Relaxed point defects in KMgBi (P4/nmm)

Each is one defect in a periodic cell, named by the atoms that it adds and removes. Nearby atoms may have rearranged, and its site needn't be the most stable one. Unless it was free, the lattice is the bulk crystal's, which may come from another functional.

One Mg vacancy (Bi20K20Mg19), relaxed in r2SCAN:
59
Lattice="4.8982 9.7963 -8.4153 4.8982 9.7963 8.4153 9.7963 -4.8982 8.4153" pbc="T T T"
Bi 6.036 11.023 -6.689
K 6.124 6.15 -2.958
K 6.111 11.033 -2.969
Bi 3.675 3.761 -1.727
Bi 8.566 8.582 -1.741
Bi 8.577 13.46 -1.741
Mg 6.078 3.629 -0.002
Mg 3.671 6.138 -0.02
Mg 8.544 6.119 -0.023
Mg 13.454 6.121 0.02
Mg 6.126 8.586 0.002
Mg 11.007 8.575 -0.002
Mg 8.572 11.021 0
Mg 11.018 13.456 0.002
Mg 8.6 15.923 -0.023
Bi 6.21 1.223 1.727
Bi 6.118 6.122 1.713
Bi 10.981 6.12 1.712
Bi 6.133 11.027 1.741
Bi 11.011 11.015 1.741
Bi 11.026 15.919 1.713
K 3.672 -1.106 2.794
K 3.676 3.555 2.794
K 8.577 3.671 2.936
K 13.465 3.676 2.936
K 8.56 8.56 2.969
K 13.442 8.573 2.958
K 8.584 13.482 2.969
K 13.456 13.461 2.954
K 6.134 1.212 5.446
K 11.023 1.229 5.479
K 6.122 6.095 5.457
K 11.018 6.118 5.479
K 15.928 11.007 5.461
K 15.91 15.933 5.461
K 6.241 11.023 5.621
K 10.903 11.019 5.621
Bi 8.572 -1.229 6.702
Bi 8.574 3.634 6.704
Bi 13.468 3.713 6.704
Bi 8.57 8.485 6.689
Bi 13.47 8.576 6.702
Bi 13.467 13.463 6.683
Mg 11.066 -1.269 8.417
Mg 8.575 1.197 8.439
Mg 11.021 3.674 8.428
Mg 8.574 6.107 8.396
Mg 13.466 6.151 8.439
Mg 6.167 8.616 8.413
Mg 10.976 8.616 8.417
Mg 15.933 8.569 8.413
Mg 13.486 11.023 8.435
Mg 15.919 13.47 8.402
Bi 11.028 1.222 10.148
Bi 11.014 6.126 10.148
Bi 15.958 11.023 10.127
K 13.484 3.682 11.37
K 13.497 8.571 11.373
Bi 13.473 3.681 15.098
